Relaxed crystal structures

Zr2CSb (P63/mmc), relaxed in r2SCAN:
{"group": "P6_3/mmc", "cell": {"a": 3.463, "c": 13.893}, "sites": [["Zr", "4f", "1/3", "2/3", 0.5879], ["C", "2a", 0, 0, 0], ["Sb", "2c", "1/3", "2/3", 0.25]]}

TaC (P63/mmc), relaxed in r2SCAN:
{"group": "P6_3/mmc", "cell": {"a": 3.136, "c": 10.665}, "sites": [["Ta", "4f", "1/3", "2/3", 0.6156], ["C", "2a", 0, 0, 0], ["C", "2c", "1/3", "2/3", 0.25]]}

Sc2InC (P63/mmc), relaxed in r2SCAN:
{"group": "P6_3/mmc", "cell": {"a": 3.347, "c": 15.311}, "sites": [["Sc", "4f", "1/3", "2/3", 0.5798], ["C", "2a", 0, 0, 0], ["In", "2c", "1/3", "2/3", 0.25]]}

Ti2CdC (P63/mmc), relaxed in PBEsol:
{"group": "P6_3/mmc", "cell": {"a": 3.063, "c": 14.324}, "sites": [["Ti", "4f", "1/3", "2/3", 0.5783], ["C", "2a", 0, 0, 0], ["Cd", "2c", "1/3", "2/3", 0.25]]}

ScCrC2 (P63/mmc), relaxed in r2SCAN:
{"group": "P6_3/mmc", "cell": {"a": 3.266, "c": 9.007}, "sites": [["C", "4f", "1/3", "2/3", 0.6651], ["Sc", "2a", 0, 0, 0], ["Cr", "2c", "1/3", "2/3", 0.25]]}

Ti2AlC (P63/mmc), relaxed in PBEsol:
{"group": "P6_3/mmc", "cell": {"a": 3.038, "c": 13.636}, "sites": [["Ti", "4f", "1/3", "2/3", 0.5833], ["C", "2a", 0, 0, 0], ["Al", "2c", "1/3", "2/3", 0.25]]}

Sc2PbC (P63/mmc), relaxed in r2SCAN:
{"group": "P6_3/mmc", "cell": {"a": 3.408, "c": 14.934}, "sites": [["Sc", "4f", "1/3", "2/3", 0.5802], ["C", "2a", 0, 0, 0], ["Pb", "2c", "1/3", "2/3", 0.25]]}

Nb2CuC (P63/mmc), relaxed in PBEsol:
{"group": "P6_3/mmc", "cell": {"a": 3.112, "c": 13.043}, "sites": [["Nb", "4f", "1/3", "2/3", 0.5922], ["C", "2a", 0, 0, 0], ["Cu", "2c", "1/3", "2/3", 0.25]]}

Ti2CSb (P63/mmc), relaxed in PBEsol:
{"group": "P6_3/mmc", "cell": {"a": 3.204, "c": 13.083}, "sites": [["Ti", "4f", "1/3", "2/3", 0.5826], ["C", "2a", 0, 0, 0], ["Sb", "2c", "1/3", "2/3", 0.25]]}

Hf2SnC (P63/mmc), relaxed in PBEsol:
{"group": "P6_3/mmc", "cell": {"a": 3.297, "c": 14.403}, "sites": [["Hf", "4f", "1/3", "2/3", 0.5851], ["C", "2a", 0, 0, 0], ["Sn", "2c", "1/3", "2/3", 0.25]]}

Lu2TlC (P63/mmc), relaxed in r2SCAN:
{"group": "P6_3/mmc", "cell": {"a": 3.51, "c": 15.739}, "sites": [["Lu", "4f", "1/3", "2/3", 0.5824], ["C", "2a", 0, 0, 0], ["Tl", "2c", "1/3", "2/3", 0.25]]}
